Relaxed crystal structures

Fe4GeC12O12S4 (P-1), relaxed in r2SCAN+rVV10:
{"group": "P-1", "cell": {"a": 8.753, "b": 10.489, "c": 12.383, "alpha": 101.67, "beta": 94.35, "gamma": 104.99}, "sites": [["Fe", "2i", 0.0242, 0.2558, 0.1982], ["Fe", "2i", 0.1267, 0.3153, 0.4007], ["Fe", "2i", 0.3559, 0.8103, 0.2374], ["Fe", "2i", 0.4156, 0.2804, 0.8032], ["Ge", "2i", 0.2927, 0.5204, 0.2653], ["C", "2i", 0.0217, 0.2961, 0.0657], ["C", "2i", 0.0225, 0.0851, 0.154], ["C", "2i", 0.0577, 0.7176, 0.5463], ["C", "2i", 0.1584, 0.7908, 0.2695], ["C", "2i", 0.1559, 0.1626, 0.4253], ["C", "2i", 0.184, 0.7898, 0.7961], ["C", "2i", 0.2674, 0.1356, 0.7262], ["C", "2i", 0.2528, 0.4328, 0.5167], ["C", "2i", 0.3183, 0.4108, 0.8154], ["C", "2i", 0.3431, 0.8838, 0.122], ["C", "2i", 0.3718, 0.2363, 0.9296], ["C", "2i", 0.4461, 0.9691, 0.3302], ["O", "2i", 0.0164, 0.3203, 0.9796], ["O", "2i", 0.0304, 0.7792, 0.2889], ["O", "2i", 0.0203, 0.9737, 0.1244], ["O", "2i", 0.1774, 0.0376, 0.6761], ["O", "2i", 0.1787, 0.7404, 0.514], ["O", "2i", 0.1729, 0.063, 0.441], ["O", "2i", 0.2567, 0.4955, 0.8277], ["O", "2i", 0.3184, 0.8206, 0.7925], ["O", "2i", 0.3425, 0.2072, 0.0115], ["O", "2i", 0.3348, 0.9291, 0.0458], ["O", "2i", 0.3337, 0.5111, 0.5908], ["O", "2i", 0.495, 0.929, 0.609], ["S", "2i", 0.0464, 0.4626, 0.3118], ["S", "2i", 0.2903, 0.3068, 0.2658], ["S", "2i", 0.3286, 0.6061, 0.1151], ["S", "2i", 0.4726, 0.7115, 0.3581]]}

LaAlGe2O7 (P21/c), relaxed in r2SCAN+rVV10:
{"group": "P2_1/c", "cell": {"a": 7.286, "b": 6.56, "c": 12.829, "beta": 117.44}, "sites": [["La", "4e", 0.237, 0.1457, 0.4755], ["Al", "4e", 0.2151, 0.1063, 0.7311], ["Ge", "4e", 0.2062, 0.6553, 0.4486], ["Ge", "4e", 0.3011, 0.5931, 0.7178], ["O", "4e", 0.0022, 0.6665, 0.9118], ["O", "4e", 0.1639, 0.6774, 0.1872], ["O", "4e", 0.1983, 0.0519, 0.8625], ["O", "4e", 0.2259, 0.1119, 0.2764], ["O", "4e", 0.2438, 0.5062, 0.5721], ["O", "4e", 0.4059, 0.6814, 0.975], ["O", "4e", 0.4313, 0.1251, 0.7018]]}

K2ZnGe2O6 (C2221), relaxed in r2SCAN+rVV10:
{"group": "C222_1", "cell": {"a": 6.283, "b": 9.757, "c": 10.801}, "sites": [["K", "8c", 0.1172, 0.1727, 0.0755], ["Zn", "4b", 0, 0.8003, 0.25], ["Ge", "8c", 0.1597, 0.49, 0.8613], ["O", "4a", 0.5009, 0, 0], ["O", "4b", 0, 0.4257, 0.25], ["O", "8c", 0.1169, 0.0913, 0.6159], ["O", "8c", 0.2142, 0.3219, 0.8236]]}

Ba2ZnGe2O7 (P-421m), relaxed in r2SCAN+rVV10:
{"group": "P-42_1m", "cell": {"a": 8.33, "c": 5.546}, "sites": [["Ba", "4e", 0.1647, 0.6647, 0.4928], ["Zn", "2a", 0, 0, 0], ["Ge", "4e", 0.3582, 0.8582, 0.0388], ["O", "2c", 0, 0.5, 0.8425], ["O", "4e", 0.3611, 0.8611, 0.7283], ["O", "8f", 0.0795, 0.1826, 0.8115]]}

K2Ge2O5 (Cc), relaxed in r2SCAN+rVV10:
{"group": "Cc", "cell": {"a": 16.552, "b": 11.571, "c": 10.193, "beta": 115.91}, "sites": [["K", "4a", 0, 0.0151, 0], ["K", "4a", 0.0118, 0.2434, 0.771], ["K", "4a", 0.0546, 0.4716, 0.9591], ["K", "4a", 0.1516, 0.2254, 0.6118], ["K", "4a", 0.299, 0.2335, 0.0179], ["K", "4a", 0.3527, 0.2445, 0.4231], ["Ge", "4a", 0.0978, 0.2706, 0.2247], ["Ge", "4a", 0.1866, 0.018, 0.3708], ["Ge", "4a", 0.2189, 0.4823, 0.8107], ["Ge", "4a", 0.3171, 0.0168, 0.7163], ["Ge", "4a", 0.3429, 0.4836, 0.6547], ["Ge", "4a", 0.4382, 0.2475, 0.8151], ["O", "4a", 0.0334, 0.2388, 0.048], ["O", "4a", 0.0387, 0.3193, 0.3252], ["O", "4a", 0.1005, 0.0654, 0.7616], ["O", "4a", 0.1541, 0.3805, 0.8374], ["O", "4a", 0.1695, 0.3857, 0.2297], ["O", "4a", 0.1769, 0.1709, 0.348], ["O", "4a", 0.2115, 0.0004, 0.5596], ["O", "4a", 0.2504, 0.4233, 0.6768], ["O", "4a", 0.2897, 0.0214, 0.8675], ["O", "4a", 0.3182, 0.4795, 0.4664], ["O", "4a", 0.3454, 0.1626, 0.695], ["O", "4a", 0.375, 0.3866, 0.2354], ["O", "4a", 0.3937, 0.0884, 0.2457], ["O", "4a", 0.4293, 0.3765, 0.7153], ["O", "4a", 0.4518, 0.2689, 0.9871]]}

K2Ge2O5 (C2/c), relaxed in r2SCAN+rVV10:
{"group": "C2/c", "cell": {"a": 10.502, "b": 8.432, "c": 14.042, "beta": 87}, "sites": [["K", "8f", -0.0894, 0.5927, 0.106], ["K", "8f", 0.8473, 0.1021, 0.0591], ["Ge", "8f", 0.1081, 0.2793, 0.1736], ["Ge", "8f", 0.1503, 0.9042, 0.2216], ["O", "4e", 0, 0.3942, 0.25], ["O", "4e", 0, 0.8105, 0.25], ["O", "8f", 0.1323, 0.1092, 0.2443], ["O", "8f", 0.2642, 0.3618, 0.1745], ["O", "8f", 0.0595, 0.2724, 0.0609], ["O", "8f", 0.2182, 0.8585, 0.1138]]}

ZrGeO4 (I41/a), relaxed in r2SCAN+rVV10:
{"group": "I4_1/a", "origin": 2, "cell": {"a": 4.864, "c": 10.557}, "sites": [["Zr", "4a", 0, 0.25, 0.125], ["Ge", "4b", 0, 0.25, 0.625], ["O", "16f", 0.1722, 0.0164, 0.293]]}
